Relaxed surfaces of LuIn (Pm-3m)

Miller indices refer to the conventional cell with roughly a = 3.7 Å. A slab's termination, or an adsorbate's site, needn't be the most stable one. Unless it was free, the lattice is the bulk crystal's, which may come from another functional.

A (110) slab (6 In and 6 Lu atoms), relaxed in r2SCAN+rVV10:
12
Lattice="3.6491 0 0 0 5.1606 0 0 0 28.1416" pbc="T T F"
In 1.825 2.58 7.464
Lu 0 0 7.582
In 1.825 0 10.185
Lu 0 2.58 10.195
Lu 0 0 12.781
In 1.825 2.58 12.79
In 1.825 0 15.352
Lu 0 2.58 15.361
Lu 0 0 17.947
In 1.825 2.58 17.957
Lu 0 2.58 20.56
In 1.825 0 20.678

A (211) slab (10 In and 10 Lu atoms), relaxed in r2SCAN+rVV10:
20
Lattice="5.1606 0 0 0 6.3204 0 0 0 28.6477" pbc="T T F"
In 0 3.262 7.73
Lu 0 0.08 7.781
In 2.58 1.31 8.843
Lu 2.58 4.463 9.079
Lu 0 2.105 10.668
In 0 5.284 10.669
Lu 2.58 0.149 12.036
In 2.58 3.306 12.068
In 0 1.009 13.625
Lu 0 4.191 13.615
Lu 2.58 2.13 15.033
In 2.58 5.311 15.023
In 0 3.015 16.58
Lu 0 6.172 16.612
In 2.58 1.037 17.979
Lu 2.58 4.215 17.98
Lu 0 1.858 19.569
In 0 5.01 19.805
In 2.58 3.058 20.917
Lu 2.58 6.24 20.867

A (310) slab (13 In and 13 Lu atoms), relaxed in r2SCAN+rVV10:
26
Lattice="3.6491 0 0 0 11.5395 0 0 0 29.0874" pbc="T T F"
Lu 0 0.127 7.749
In 1.825 5.761 7.782
In 1.825 2.492 8.414
Lu 0 8.065 8.704
In 1.825 10.379 9.882
Lu 0 4.535 9.983
Lu 0 1.21 11.003
In 1.825 6.907 11.037
Lu 0 9.237 12.235
In 1.825 3.456 12.274
In 1.825 0.025 13.321
Lu 0 5.773 13.407
Lu 0 2.308 14.544
In 1.825 8.078 14.544
Lu 0 10.382 15.68
In 1.825 4.591 15.766
In 1.825 1.16 16.814
Lu 0 6.918 16.852
Lu 0 3.406 18.085
In 1.825 9.249 18.05
Lu 0 0.081 19.104
In 1.825 5.776 19.205
Lu 0 8.09 20.383
In 1.825 2.124 20.673
Lu 0 4.489 21.338
In 1.825 10.394 21.305

A (320) slab (30 In and 30 Lu atoms), relaxed in r2SCAN+rVV10:
60
Lattice="3.6491 0 0 0 26.3141 0 0 0 30.4212" pbc="T T F"
In 1.825 26.008 7.914
Lu 0 2.178 8.257
Lu 0 15.484 8.373
In 1.825 4.701 8.528
In 1.825 17.945 8.708
Lu 0 20.482 8.937
Lu 0 7.155 9.077
In 1.825 22.992 9.123
In 1.825 9.682 9.321
Lu 0 12.115 9.873
Lu 0 25.281 10.337
In 1.825 14.563 10.733
In 1.825 1.519 10.771
Lu 0 4.102 11.205
Lu 0 17.173 11.333
In 1.825 19.792 11.431
In 1.825 6.658 11.647
Lu 0 22.3 11.947
Lu 0 9.218 12.032
In 1.825 11.793 12.467
In 1.825 24.708 12.873
Lu 0 0.955 13.311
Lu 0 14.237 13.33
In 1.825 3.494 13.717
In 1.825 16.752 13.905
Lu 0 19.34 14.035
Lu 0 6.034 14.16
In 1.825 8.581 14.531
In 1.825 21.876 14.519
Lu 0 11.127 14.999
Lu 0 24.296 15.422
In 1.825 0.528 15.89
In 1.825 13.547 15.902
Lu 0 3.074 16.262
Lu 0 16.083 16.386
In 1.825 18.671 16.517
In 1.825 5.615 16.704
Lu 0 8.154 17.11
Lu 0 21.186 17.091
In 1.825 10.714 17.548
In 1.825 23.63 17.955
Lu 0 26.205 18.39
Lu 0 13.123 18.474
In 1.825 2.451 18.775
In 1.825 15.63 18.991
Lu 0 18.25 19.089
Lu 0 5.006 19.216
In 1.825 7.59 19.651
In 1.825 20.86 19.688
Lu 0 10.142 20.084
Lu 0 23.308 20.548
In 1.825 25.741 21.1
Lu 0 1.954 21.345
In 1.825 12.431 21.298
Lu 0 14.941 21.484
In 1.825 17.478 21.714
In 1.825 4.408 21.893
Lu 0 19.939 22.048
Lu 0 6.931 22.165
In 1.825 9.414 22.507

A (311) slab (28 In and 28 Lu atoms), relaxed in r2SCAN+rVV10:
56
Lattice="8.9385 0 0 -2.9795 9.8818 0 0 0 30.6435" pbc="T T F"
Lu 0.17 0.029 7.959
In 3.067 0.928 8.338
In 1.457 5.836 8.327
Lu 6.053 1.748 8.762
Lu 4.459 6.822 8.763
In 0.016 2.957 8.941
In -1.402 7.336 8.916
Lu 3.074 3.647 9.752
Lu 1.446 8.51 9.828
In 6.101 4.545 9.999
In 4.47 9.432 10.443
Lu 1.486 0.438 10.981
Lu -0.012 5.385 10.997
In 4.485 1.375 11.461
In 2.978 6.273 11.47
Lu 7.493 2.342 11.936
Lu 6.008 7.127 11.949
In 1.566 3.166 12.549
In -0.016 8.073 12.626
Lu 4.531 4.064 13.078
Lu 2.949 8.975 13.162
In 5.916 9.856 13.627
In -1.476 4.964 13.706
Lu 2.995 0.902 14.229
Lu 1.526 5.845 14.234
In 5.997 1.815 14.712
In 4.484 6.742 14.764
Lu 0.029 2.663 15.274
Lu -1.519 7.668 15.37
In 2.965 3.589 15.879
In 1.452 8.516 15.932
Lu 5.923 4.486 16.41
Lu 4.454 9.429 16.415
In -0.014 5.367 16.938
In 1.533 0.475 17.016
Lu 4.499 1.356 17.481
Lu 2.918 6.267 17.565
In 7.465 2.258 18.017
In 5.883 7.165 18.094
Lu 1.44 3.204 18.694
Lu -0.044 7.989 18.707
In 4.471 4.058 19.174
In 2.964 8.956 19.182
Lu -1.478 4.946 19.646
Lu 0.003 0.011 19.662
In 2.979 0.899 20.201
In 1.347 5.786 20.644
Lu 6.003 1.821 20.815
Lu 4.375 6.684 20.892
In -0.088 2.995 21.727
In -1.506 7.374 21.702
Lu 2.99 3.509 21.88
Lu 1.396 8.583 21.881
In 5.992 4.495 22.316
In 4.382 9.403 22.305
Lu 1.32 0.42 22.684

A (210) slab (20 In and 20 Lu atoms), relaxed in r2SCAN+rVV10:
40
Lattice="3.6491 0 0 0 16.3193 0 0 0 31.5593" pbc="T T F"
In 1.825 15.586 7.912
Lu 0 10.041 8.368
Lu 0 1.655 8.629
In 1.825 12.451 8.775
In 1.825 4.13 9.198
Lu 0 6.518 9.842
Lu 0 14.577 10.228
In 1.825 8.977 10.608
In 1.825 0.712 11.052
Lu 0 11.443 11.492
Lu 0 3.239 11.786
In 1.825 5.783 12.363
In 1.825 13.736 12.661
Lu 0 8.27 13.143
Lu 0 16.215 13.506
In 1.825 10.734 13.981
In 1.825 2.374 14.24
Lu 0 4.881 14.824
Lu 0 13.064 15.151
In 1.825 7.347 15.548
In 1.825 15.5 16.011
Lu 0 9.783 16.409
Lu 0 1.646 16.735
In 1.825 4.154 17.319
In 1.825 12.113 17.578
Lu 0 6.632 18.054
Lu 0 14.577 18.416
In 1.825 9.111 18.898
In 1.825 0.744 19.196
Lu 0 3.288 19.773
Lu 0 11.404 20.067
In 1.825 5.816 20.507
In 1.825 13.87 20.951
Lu 0 8.27 21.331
Lu 0 0.01 21.718
In 1.825 2.397 22.361
In 1.825 10.396 22.784
Lu 0 4.873 22.931
Lu 0 12.806 23.191
In 1.825 7.261 23.647

A (320) slab (15 In and 15 Lu atoms), relaxed in r2SCAN+rVV10 with the first 12 atoms held:
30
Lattice="3.6491 0 0 0 13.1571 0 0 0 29.9152" pbc="T T F"
Lu 0 9.109 12.174
In 1.825 11.639 12.68
Lu 0 1.012 13.186
In 1.825 3.542 13.692
Lu 0 6.072 14.199
In 1.825 8.603 14.705
Lu 0 11.133 15.211
In 1.825 0.506 15.717
Lu 0 3.036 16.223
In 1.825 5.566 16.729
Lu 0 8.097 17.235
In 1.825 10.627 17.741
In 1.825 12.775 7.773
Lu 0 2.099 8.126
In 1.825 4.611 8.534
Lu 0 7.094 9.122
In 1.825 9.614 9.325
Lu 0 12.031 10.178
In 1.825 1.437 10.625
Lu 0 4.022 11.179
In 1.825 6.6 11.659
Lu 0 0.023 18.255
In 1.825 2.593 18.766
Lu 0 5.147 19.259
In 1.825 7.771 19.804
Lu 0 10.295 20.362
In 1.825 12.752 20.953
Lu 0 2.104 21.319
In 1.825 4.552 21.949
Lu 0 7.019 22.18
